Relaxed crystal structures

La3Sn7 (Cmmm), relaxed in r2SCAN:
{"group": "Cmmm", "cell": {"a": 4.582, "b": 26.847, "c": 4.692}, "sites": [["La", "2a", 0, 0, 0], ["La", "4i", 0, 0.183, 0], ["Sn", "2c", 0.5, 0, 0.5], ["Sn", "4i", 0, 0.4072, 0], ["Sn", "4j", 0, 0.0939, 0.5], ["Sn", "4j", 0, 0.2858, 0.5]]}

La3In7 (Cmmm), relaxed in r2SCAN:
{"group": "Cmmm", "cell": {"a": 4.804, "b": 24.129, "c": 4.784}, "sites": [["La", "2a", 0, 0, 0], ["La", "4i", 0, 0.1938, 0], ["In", "2c", 0.5, 0, 0.5], ["In", "4i", 0, 0.4009, 0], ["In", "4j", 0, 0.0988, 0.5], ["In", "4j", 0, 0.3034, 0.5]]}

La3Ge7 (Cmmm), relaxed in r2SCAN:
{"group": "Cmmm", "cell": {"a": 4.179, "b": 26.193, "c": 4.315}, "sites": [["La", "2a", 0, 0, 0], ["La", "4i", 0, 0.1784, 0], ["Ge", "2c", 0.5, 0, 0.5], ["Ge", "4i", 0, 0.4108, 0], ["Ge", "4j", 0, 0.0899, 0.5], ["Ge", "4j", 0, 0.2788, 0.5]]}

La3Bi7 (Cmmm), relaxed in r2SCAN:
{"group": "Cmmm", "cell": {"a": 4.859, "b": 27.394, "c": 4.815}, "sites": [["La", "2a", 0, 0, 0], ["La", "4i", 0, 0.1836, 0], ["Bi", "2c", 0.5, 0, 0.5], ["Bi", "4i", 0, 0.4061, 0], ["Bi", "4j", 0, 0.0954, 0.5], ["Bi", "4j", 0, 0.2944, 0.5]]}
